Relaxed structures from a DFT study of randomly placed interstitial H atoms in Al3Sc (Pm-3m); 2.9 per 100 lattice sites, begun on the site that a DFT search chose

They can include metastable forms, forms that only their symmetry keeps from distorting, and reference structures, such as a clean host or a free molecule. Many lattices were held, and may come from another functional. Learned potentials proposed many of the starting structures, and made any amorphous part.

A periodic cell (156 Al, 6 H and 52 Sc atoms), relaxed in PBEsol with the lattice free:
214
Lattice="-0.0006 8.1513 -12.2483 0 12.224 8.1636 16.2898 -0.0005 0.0006" pbc="T T T"
Sc 8.152 8.151 -12.244
Al 2.036 8.152 -10.2
Al 6.115 8.162 -10.204
Al 10.18 8.159 -10.207
Al 14.249 8.163 -10.193
Al 0.004 10.193 -10.203
Al 4.073 10.192 -10.203
Al 8.148 10.194 -10.207
Al 12.214 10.193 -10.211
Al 2.039 6.119 -8.164
Al 6.115 6.12 -8.163
Al 10.176 6.119 -8.17
Al 14.242 6.132 -8.156
Sc 0.001 8.162 -8.161
Sc 4.075 8.152 -8.165
Sc 8.148 8.153 -8.17
Sc 12.215 8.161 -8.165
Al 2.039 10.191 -8.159
Al 6.115 10.199 -8.169
Al 10.185 10.197 -8.171
Al 14.259 10.192 -8.17
Sc 0.002 12.224 -8.163
Sc 4.07 12.226 -8.158
Sc 12.226 12.22 -8.166
Sc 8.163 12.279 -8.178
Al 2.04 14.266 -8.155
Al 14.256 14.259 -8.167
Al 6.057 14.263 -8.141
Al 10.302 14.26 -8.122
Al 0.012 6.119 -6.176
Al 8.138 10.202 -6.187
Al 14.254 16.292 -6.172
Al 2.043 4.083 -6.103
Al 6.113 4.082 -6.117
Al 10.172 4.085 -6.123
Al 14.248 4.084 -6.123
Al 4.085 6.118 -6.123
Al 8.148 6.127 -6.118
Al 12.188 6.12 -6.138
Al 2.039 8.151 -6.121
Al 6.114 8.161 -6.124
Al 10.179 8.167 -6.13
Al 14.252 8.15 -6.124
Al -0.001 10.183 -6.117
Al 4.068 10.191 -6.124
Al 12.243 10.192 -6.135
Al 2.035 12.228 -6.121
Al 6.115 12.23 -6.119
Al 10.195 12.23 -6.121
Al 14.262 12.217 -6.12
Al 4.069 14.263 -6.115
Al 8.15 14.257 -6.053
Al 12.249 14.263 -6.104
Al 16.287 14.259 -6.117
Al 2.025 16.298 -6.105
Al 6.134 16.289 -6.104
Al 10.2 16.293 -6.108
Sc 4.082 4.079 -4.071
Sc 8.146 4.079 -4.08
Sc 12.213 4.075 -4.085
Sc 16.28 4.128 -4.066
Al 2.095 6.116 -4.094
Al 6.12 6.126 -4.078
Al 10.178 6.121 -4.079
Al 14.141 6.114 -4.12
Sc 16.28 8.104 -4.069
Sc 4.075 8.154 -4.082
Sc 8.157 8.208 -4.069
Sc 12.218 8.157 -4.08
Al 2.03 10.182 -4.081
Al 6.05 10.196 -4.095
Al 10.292 10.196 -4.115
Al 14.261 10.183 -4.071
Sc 0.001 12.221 -4.079
Sc 4.072 12.232 -4.08
Sc 8.159 12.182 -4.062
Sc 12.223 12.224 -4.074
Al 14.26 14.208 -4.083
Al 2.027 14.272 -4.072
Al 6.119 14.257 -4.07
Al 10.2 14.265 -4.07
Sc 4.076 16.296 -4.077
Sc 8.155 16.301 -4.068
Sc 12.272 16.313 -4.063
Sc 16.238 16.312 -4.067
Al 2.018 18.343 -4.059
Al 6.129 18.336 -4.074
Al 10.189 18.337 -4.076
Al 14.249 18.457 -4.126
H 15.978 6.114 -3.768
H 8.452 10.196 -3.773
H 14.254 16.638 -3.736
Al 2.034 12.206 -2.087
Al 2.032 16.332 -2.051
Al 4.081 2.036 -2.036
Al 8.145 2.035 -2.041
Al 12.212 2.043 -2.043
Al 16.285 2.049 -2.038
Al 2.043 4.075 -2.031
Al 6.112 4.078 -2.042
Al 10.178 4.079 -2.044
Al 14.24 4.077 -2.028
Al 4.068 6.114 -2.036
Al 8.15 6.117 -2.047
Al 12.21 6.114 -2.029
Al 2.038 8.15 -2.037
Al 6.105 8.161 -2.04
Al 10.197 8.155 -2.03
Al 14.248 8.15 -2.025
Al 4.071 10.193 -2.033
Al 12.238 10.189 -2.02
Al 16.287 10.185 -2.035
Al 6.099 12.232 -2.029
Al 10.199 12.231 -2.023
Al 14.268 12.226 -2.019
Al 0.001 14.259 -2.033
Al 4.063 14.269 -2.039
Al 8.15 14.264 -2.035
Al 12.226 14.255 -2.027
Al 6.115 16.296 -2.036
Al 10.184 16.299 -2.037
Al 4.078 18.342 -2.043
Al 8.149 18.339 -2.039
Al 12.211 18.356 -2.028
Al 16.281 18.359 -2.025
Al 0.04 6.114 -1.928
Al 8.102 10.196 -1.929
Al 14.251 16.259 -1.921
Sc 0 0.01 0.004
Sc 4.08 0.007 0.005
Sc 12.209 0.005 0.001
Al 2.04 2.041 0.007
Al 6.115 2.036 0.001
Al 10.18 2.041 -0.001
Al 14.249 2.042 0.003
Sc 0.003 4.072 0.004
Sc 4.079 4.074 0.002
Sc 8.143 4.072 -0.004
Sc 12.217 4.075 -0.002
Al 2.05 6.11 0.029
Al 6.098 6.112 -0.025
Al 10.196 6.111 -0.009
Al 14.246 6.111 0.009
Sc 0.001 8.15 0.009
Sc 4.076 8.144 0.003
Sc 8.151 8.15 -0.002
Sc 12.224 8.151 0.006
Al 2.035 10.133 -0.006
Al 6.097 10.197 0.028
Al 10.203 10.189 0.006
Al 14.267 10.192 0.01
Sc 0.052 12.236 0.023
Sc 4.021 12.244 0.017
Sc 8.15 12.235 0.003
Sc 12.224 12.223 0.012
Al 14.255 14.246 0.035
Al 6.109 14.267 0.008
Al 10.182 14.264 0.004
Al 2.038 14.38 -0.034
Sc -0.001 16.302 0.005
Sc 4.084 16.305 0.001
Sc 8.143 16.305 0.005
Sc 12.206 16.303 0.003
H 2.034 12.562 0.356
Al 8.11 6.11 1.927
Al 2.042 4.081 2.049
Al 6.107 4.078 2.042
Al 10.197 4.072 2.027
Al 14.259 4.071 2.041
Al 0.003 6.11 2.046
Al 12.228 6.109 2.03
Al 6.114 8.146 2.041
Al 10.201 8.147 2.028
Al 14.257 8.152 2.046
Al 4.055 10.183 1.998
Al 8.176 10.186 2.029
Al 12.225 10.19 2.046
Al 6.113 12.224 2.044
Al 10.184 12.225 2.044
Al 8.142 14.267 2.043
Al 12.215 14.264 2.044
Al 4.081 6.116 2.052
Al 2.04 8.148 2.06
Al 0 10.185 2.053
Al 14.257 12.227 2.051
Al -0.001 14.284 2.068
Al 4.078 14.274 2.068
Al 2.041 12.186 2.171
H 8.475 6.11 3.757
Al 6.236 10.174 4.04
Sc 8.165 8.094 4.073
Sc 16.286 8.143 4.089
Sc 4.087 8.195 4.106
Sc 12.218 8.154 4.081
Al 1.979 10.173 4.109
Al 10.183 10.186 4.084
Al 14.25 10.197 4.09
Sc 4.093 12.176 4.106
Sc 8.151 12.226 4.084
Sc 12.212 12.229 4.083
Sc 16.283 12.235 4.091
Al 2.041 14.279 4.101
Al 6.11 14.263 4.089
Al 10.179 14.266 4.082
Al 14.252 14.274 4.08
H 4.413 10.18 4.416
Al 8.167 10.174 6.136
Al 12.217 10.191 6.123
Al 16.282 10.192 6.133
Al 2.033 12.234 6.132
Al 6.133 12.214 6.141
Al 10.182 12.223 6.123
Al 14.247 12.258 6.111
Al 4.031 10.182 6.246

A periodic cell (156 Al, 6 H and 52 Sc atoms), relaxed in PBEsol with the lattice free:
214
Lattice="-12.2555 -8.1491 -4.0863 -8.1714 4.0797 12.2522 -4.088 12.2238 -8.1646" pbc="T T T"
Al -14.291 4.071 -10.196
Al -12.244 6.109 -10.199
Al -10.205 8.148 -10.201
Al -14.294 2.027 -8.165
Sc -16.334 4.072 -8.158
Sc -12.256 4.076 -8.165
Al -10.216 6.116 -8.165
Sc -12.249 8.155 -8.163
Sc -8.173 8.153 -8.165
Al -6.131 10.194 -8.169
Al -14.292 6.116 -8.149
Al -12.272 -2.043 -6.077
Al -14.301 -0.009 -6.129
Al -10.269 -0.016 -6.125
Al -16.338 2.032 -6.123
Al -12.259 2.035 -6.128
Al -8.231 2.158 -6.135
Al -18.375 4.08 -6.117
Al -14.296 4.069 -6.12
Al -10.24 4.106 -6.127
Al -20.421 6.113 -6.099
Al -16.331 6.116 -6.116
Al -12.263 6.121 -6.117
Al -8.179 6.123 -6.127
Al -14.276 8.163 -6.1
Al -10.211 8.162 -6.12
Al -6.131 8.158 -6.127
Al -8.161 10.198 -6.128
Al -4.083 10.187 -6.121
Al -6.115 12.23 -6.111
Sc -12.24 -4.071 -4.074
Al -14.301 -2.043 -4.09
Al -10.191 -2.032 -4.083
Sc -16.337 -0.004 -4.086
Sc -12.256 0.006 -4.08
Sc -8.154 0.019 -4.14
Al -18.376 2.035 -4.083
Al -14.298 2.033 -4.084
Al -10.222 2.047 -4.086
Al -6.139 2.063 -4.122
Sc -16.333 4.072 -4.079
Sc -12.261 4.077 -4.078
Sc -8.182 4.086 -4.086
Sc -4.093 4.089 -4.095
Al -18.378 6.11 -4.073
Al -14.294 6.117 -4.075
Al -10.22 6.122 -4.077
Al -6.138 6.122 -4.086
Al -2.096 6.109 -4.07
Sc -16.336 8.147 -4.073
Sc -12.246 8.157 -4.074
Sc -8.17 8.156 -4.08
Sc -4.091 8.152 -4.086
Al -14.271 10.196 -4.068
Al -10.208 10.197 -4.077
Al -6.124 10.188 -4.076
Sc -8.162 12.222 -4.069
Al -4.148 2.048 -2.158
Al -16.338 -2.047 -2.053
Al -12.253 -2.032 -2.092
Al -8.132 -2.025 -2.064
Al -10.199 0.008 -2.056
Al -8.169 2.043 -2.057
Al -6.138 4.082 -2.051
Al -12.218 -6.101 -2.008
Al -14.283 -4.069 -2.029
Al -10.192 -4.068 -2.036
Al -14.294 -0.009 -2.045
Al -6.131 0.014 -2.05
Al -16.334 2.033 -2.045
Al -12.259 2.031 -2.037
Al -18.376 4.073 -2.038
Al -14.295 4.07 -2.039
Al -10.22 4.076 -2.04
Al -2.036 4.077 -2.047
Al -20.424 6.111 -2.032
Al -16.338 6.111 -2.038
Al -12.255 6.114 -2.036
Al -8.176 6.119 -2.039
Al -4.09 6.111 -2.04
Al -18.381 8.146 -2.03
Al -6.127 8.147 -2.039
Al -14.291 8.154 -2.035
Al -10.212 8.159 -2.036
Al -16.334 10.183 -2.034
Al -12.247 10.194 -2.034
Al -8.168 10.19 -2.034
Al -10.198 12.233 -2.016
H -3.721 2.05 -0.367
Al -14.276 -6.101 0.015
Sc -16.339 -4.068 0.012
Sc -12.228 -4.02 0.022
Al -14.345 -2.037 -0.01
Al -10.087 -2.027 -0.047
Al -6.114 -2.023 -0.002
Sc -16.334 0.001 -0.006
Sc -12.242 -0.045 0.01
Sc -8.164 0.004 -0.005
Sc -4.066 0.059 -0.009
Al -18.365 2.037 -0.002
Al -14.289 2.03 0.001
Al -10.215 2.036 -0.01
Al -6.173 2.043 0.009
Sc -4.074 4.029 -0.012
Sc -20.424 4.076 0.001
Sc -16.331 4.071 -0.004
Sc -12.253 4.076 -0.001
Sc -8.172 4.081 -0.007
Al -22.468 6.112 0.005
Al -18.377 6.108 0.008
Al -14.296 6.113 0
Al -10.212 6.113 -0.001
Al -6.124 6.107 -0.004
Sc -20.423 8.146 0.011
Sc -24.504 8.152 0.007
Sc -16.34 8.151 0.001
Sc -12.253 8.151 0.004
Sc -8.168 8.154 0.003
Al -18.379 10.183 0.005
Al -14.299 10.187 0.006
Al -10.211 10.193 0.006
Sc -12.259 12.227 0.01
Sc -8.163 12.223 0.014
Al -10.205 14.271 0.018
Al -1.922 2.043 0.066
H -11.907 -2.025 0.347
Al -20.471 2.034 1.933
Al -16.333 -2.035 2.049
Al -18.37 0.001 2.028
Al -14.295 -0.002 2.044
Al -6.111 0.008 2.041
Al -16.331 2.042 2.034
Al -12.252 2.033 2.034
Al -8.18 2.039 1.991
Al -22.475 4.073 2.038
Al -18.363 4.077 2.032
Al -14.296 4.074 2.038
Al -10.21 4.073 2.037
Al -6.119 4.072 2.037
Al -20.425 6.109 2.048
Al -16.34 6.112 2.037
Al -12.256 6.114 2.036
Al -8.165 6.103 2.041
Al -18.384 8.148 2.045
Al -10.213 8.145 2.035
Al -6.123 8.14 2.039
Al -14.302 8.153 2.038
Al -16.344 10.188 2.045
Al -12.265 10.193 2.037
Al -8.164 10.185 2.045
Al -10.216 12.233 2.044
Al -12.258 14.272 2.044
Al -14.294 -4.075 2.054
Al -8.148 -2.022 2.062
Al -10.188 0.002 2.057
Al -4.053 2.042 2.087
Al -14.303 12.232 2.051
Al -12.293 -2.036 2.163
H -20.101 2.051 3.755
Sc -16.33 -4.074 4.096
Al -18.325 -2.029 4.076
Al -14.304 -2.038 4.117
Sc -20.42 0.004 4.077
Sc -16.329 0.001 4.083
Sc -12.248 0 4.086
Sc -8.148 0.054 4.105
Al -18.277 2.04 4.129
Al -14.293 2.032 4.079
Al -10.261 2.038 4.071
Al -6.012 2.041 4.052
Sc -20.423 4.031 4.07
Sc -8.159 4.027 4.091
Sc -16.331 4.091 4.127
Sc -12.259 4.079 4.075
Al -18.395 6.117 4.08
Al -14.293 6.133 4.069
Al -10.213 6.11 4.076
Al -6.126 6.111 4.078
Sc -16.347 8.159 4.077
Sc -12.26 8.161 4.072
Sc -8.166 8.152 4.073
Al -14.307 10.199 4.081
Al -10.231 10.191 4.051
Sc -12.259 12.233 4.083
H -7.835 2.048 4.438
Al -18.37 -4.07 6.134
Al -16.337 -2.037 6.142
Al -18.367 0.008 6.136
Al -14.282 -0.003 6.132
Al -10.207 0 6.138
Al -16.317 1.983 6.14
Al -12.223 2.021 6.133
Al -14.185 4.03 6.117
Al -10.219 4.087 6.121
Al -6.115 4.085 6.149
H -16.007 4.42 6.118
Al -12.283 6.135 6.096
Al -8.153 6.117 6.067
Al -14.3 8.175 6.113
Al -10.218 8.154 6.107
Al -12.263 10.199 6.115
Al -20.352 -2.021 6.229
Al -8.221 2.055 6.255
Al -10.318 6.13 8.098
Al -18.353 -2.034 8.203
Sc -16.323 -0.001 8.181
Sc -12.251 -0.002 8.174
Al -14.28 2.038 8.168
Al -10.225 2.047 8.208
Sc -12.258 4.081 8.169
Sc -8.176 4.139 8.181
H -8.527 6.117 8.517
Al -12.256 2.049 10.222
Al -10.211 4.088 10.216

A periodic cell (156 Al, 6 H and 52 Sc atoms), relaxed in PBEsol with the lattice free:
214
Lattice="-4.0823 12.2239 0.0011 0.0018 -0.0009 -16.2955 -16.3306 -4.0752 0.0016" pbc="T T T"
Sc -16.321 -4.074 -16.292
Al -14.277 -2.037 -16.288
Al -10.211 -2.038 -16.292
Sc -16.328 -0.007 -16.28
Sc -12.246 0.002 -16.286
Sc -8.178 0.004 -16.283
Sc -4.082 -0.001 -16.287
Al -14.272 2.036 -16.253
Al -10.216 2.042 -16.272
Al -6.142 2.035 -16.284
Al -2.038 2.034 -16.276
Sc -16.332 4.074 -16.285
Sc -12.253 4.077 -16.281
Sc -8.175 4.077 -16.282
Sc -4.097 4.071 -16.273
Al -10.215 6.111 -16.284
Al -6.132 6.116 -16.288
Al -2.061 6.102 -16.283
Sc -12.251 8.146 -16.291
Sc -4.088 8.153 -16.288
Al -10.222 10.202 -16.29
Al -16.326 -2.044 -14.251
Al -12.245 -2.035 -14.256
Al -8.165 -2.037 -14.258
Al -6.128 0.002 -14.255
Al -2.038 -0.001 -14.256
Al -16.337 2.033 -14.254
Al -18.379 4.077 -14.254
Al -6.134 4.077 -14.25
Al -2.047 4.071 -14.251
Al -16.333 6.12 -14.255
Al -8.166 6.124 -14.263
Al -4.09 6.114 -14.254
Al -18.366 8.151 -14.254
Al -14.292 8.153 -14.253
Al -10.203 8.157 -14.262
Al -6.128 8.156 -14.266
Al -8.167 10.189 -14.263
Al -4.079 10.191 -14.255
Al -14.282 -0.003 -14.25
Al -10.21 0.003 -14.247
Al -12.244 2.043 -14.236
Al -8.171 2.04 -14.246
Al -4.089 2.032 -14.246
Al -14.289 4.081 -14.246
Al -10.213 4.082 -14.239
Al -12.253 6.115 -14.249
Sc -16.325 -4.076 -12.226
Al -14.286 -2.037 -12.22
Al -10.207 -2.034 -12.219
Sc -16.333 -0.003 -12.229
Sc -12.248 -0.004 -12.222
Sc -8.164 -0.004 -12.223
Sc -4.083 -0.001 -12.223
Al -14.295 2.034 -12.224
Al -10.205 2.04 -12.217
Al -6.128 2.036 -12.22
Al -2.044 2.034 -12.225
Sc -16.335 4.078 -12.227
Sc -12.259 4.093 -12.176
Sc -8.161 4.082 -12.225
Sc -4.089 4.075 -12.224
Al -18.371 6.118 -12.218
Al -14.305 6.134 -12.215
Al -10.198 6.126 -12.225
Al -6.125 6.118 -12.226
Al -2.05 6.11 -12.227
Sc -16.331 8.158 -12.221
Sc -12.247 8.155 -12.224
Sc -8.16 8.157 -12.229
Sc -4.081 8.154 -12.221
Al -10.201 10.191 -12.228
Al -6.121 10.19 -12.231
Al -16.325 -2.041 -10.202
Al -12.243 -2.034 -10.186
Al -8.165 -2.037 -10.188
Al -14.294 0.004 -10.194
Al -10.202 -0.001 -10.189
Al -6.121 -0.005 -10.193
Al -2.035 -0.001 -10.197
Al -16.36 2.021 -10.2
Al -12.233 1.985 -10.194
Al -8.161 2.033 -10.194
Al -4.088 2.032 -10.196
Al -14.404 4.029 -10.194
Al -18.374 4.082 -10.189
Al -10.149 4.066 -10.19
Al -6.13 4.077 -10.196
Al -2.051 4.066 -10.203
H -12.591 4.414 -10.186
Al -16.332 6.138 -10.182
Al -8.166 6.127 -10.19
Al -4.086 6.113 -10.197
Al -12.193 6.232 -10.187
Al -18.363 8.163 -10.185
Al -14.299 8.165 -10.182
Al -10.182 8.179 -10.188
Al -6.125 8.154 -10.193
Al -8.153 10.191 -10.191
Al -4.079 10.194 -10.194
Sc -16.327 -4.07 -8.156
Al -14.289 -2.026 -8.15
Sc -16.336 -0.007 -8.168
Sc -12.251 0.003 -8.153
Sc -8.165 0.003 -8.157
Sc -4.08 -0.006 -8.157
Al -14.293 2.036 -8.159
Al -10.205 2.04 -8.16
Al -6.142 2.034 -8.163
Al -2.027 2.03 -8.191
Sc -16.332 4.073 -8.156
Sc -12.252 4.083 -8.197
Sc -8.168 4.08 -8.154
Sc -4.091 4.071 -8.167
Al -18.368 6.135 -8.17
Al -6.136 6.113 -8.156
Al -2.059 6.097 -8.167
Sc -4.092 8.154 -8.156
Al -10.191 -2.017 -8.148
Al -14.295 6.123 -8.149
Al -10.194 6.123 -8.146
Sc -16.321 8.172 -8.1
Sc -12.243 8.153 -8.145
Sc -8.16 8.158 -8.145
Al -10.2 10.193 -8.144
Al -6.121 10.192 -8.148
Al -16.328 2.025 -6.184
Al -4.034 2.03 -6.245
Al -18.39 4.11 -6.227
Al -16.33 -2.023 -6.118
Al -8.161 -2.021 -6.11
Al -12.299 -1.91 -6.109
Al -14.309 0.029 -6.112
Al -10.2 0.015 -6.117
Al -6.143 0.002 -6.128
Al -2.035 0.009 -6.119
Al -12.251 2.041 -6.125
Al -8.177 2.04 -6.13
Al -14.287 4.069 -6.113
Al -10.208 4.071 -6.122
Al -6.153 4.074 -6.132
Al -2.051 4.062 -6.142
Al -16.344 6.055 -6.108
Al -12.225 6.087 -6.113
Al -8.168 6.121 -6.103
Al -4.125 6.09 -6.143
Al -18.422 8.147 -6.115
Al -14.176 8.09 -6.111
Al -10.201 8.162 -6.104
Al -6.133 8.152 -6.1
H -15.985 8.506 -6.11
Al -8.165 10.194 -6.104
Al -4.083 10.193 -6.119
H -4.466 2.03 -4.46
H -18.388 3.713 -4.398
Sc -16.325 -4.063 -4.072
Al -14.292 -2.015 -4.071
Al -10.197 -2.021 -4.073
Sc -12.245 0.008 -4.067
Sc -8.176 0.005 -4.071
Sc -16.348 0.05 -4.062
Sc -4.096 0.056 -4.09
Al -14.249 2.041 -4.086
Al -10.21 2.039 -4.073
Al -1.988 2.042 -4.064
Sc -16.389 4.012 -4.068
Sc -4.119 4.005 -4.089
Sc -12.244 4.066 -4.073
Sc -8.175 4.075 -4.072
Al -2.19 5.97 -4.08
Al -14.3 6.085 -4.077
Al -10.216 6.106 -4.071
Al -6.132 6.112 -4.074
Al -18.369 6.166 -4.061
Sc -12.254 8.146 -4.071
Sc -4.038 8.137 -4.088
Sc -16.317 8.167 -4.121
Al -10.22 10.209 -4.072
Al -6.117 10.2 -4.079
Al -6.258 2.036 -4.015
Sc -8.18 8.165 -4.028
H -16.711 2.028 -3.738
Al -16.322 -2.028 -2.026
Al -12.247 -2.037 -2.035
Al -8.178 -2.024 -2.031
Al -14.286 0.006 -2.024
Al -10.214 0.001 -2.026
Al -6.149 0.006 -2.022
Al -2.021 0.033 -2.037
Al -12.254 2.038 -2.018
Al -8.206 2.038 -2.006
Al -4.08 2.033 -1.973
Al -2.064 4.045 -2.001
Al -18.387 4.088 -1.964
Al -14.3 4.058 -2.031
Al -10.221 4.077 -2.025
Al -6.14 4.071 -2.022
Al -16.331 6.112 -2.046
Al -12.28 6.089 -2.033
Al -8.156 6.062 -2.032
Al -4.099 6.092 -2.018
Al -14.295 8.145 -2.039
Al -10.325 8.104 -2.031
Al -6.067 8.14 -2.044
Al -18.358 8.16 -2.041
H -8.507 8.503 -2.03
Al -4.08 10.197 -2.039
Al -8.114 10.315 -2.043
Al -16.296 2.029 -1.911
Al -18.369 6.12 -0.001
Al -14.296 6.112 0.002
Sc -16.328 8.151 0
Sc -8.173 8.165 -0.045
Al -6.118 10.2 -0.004
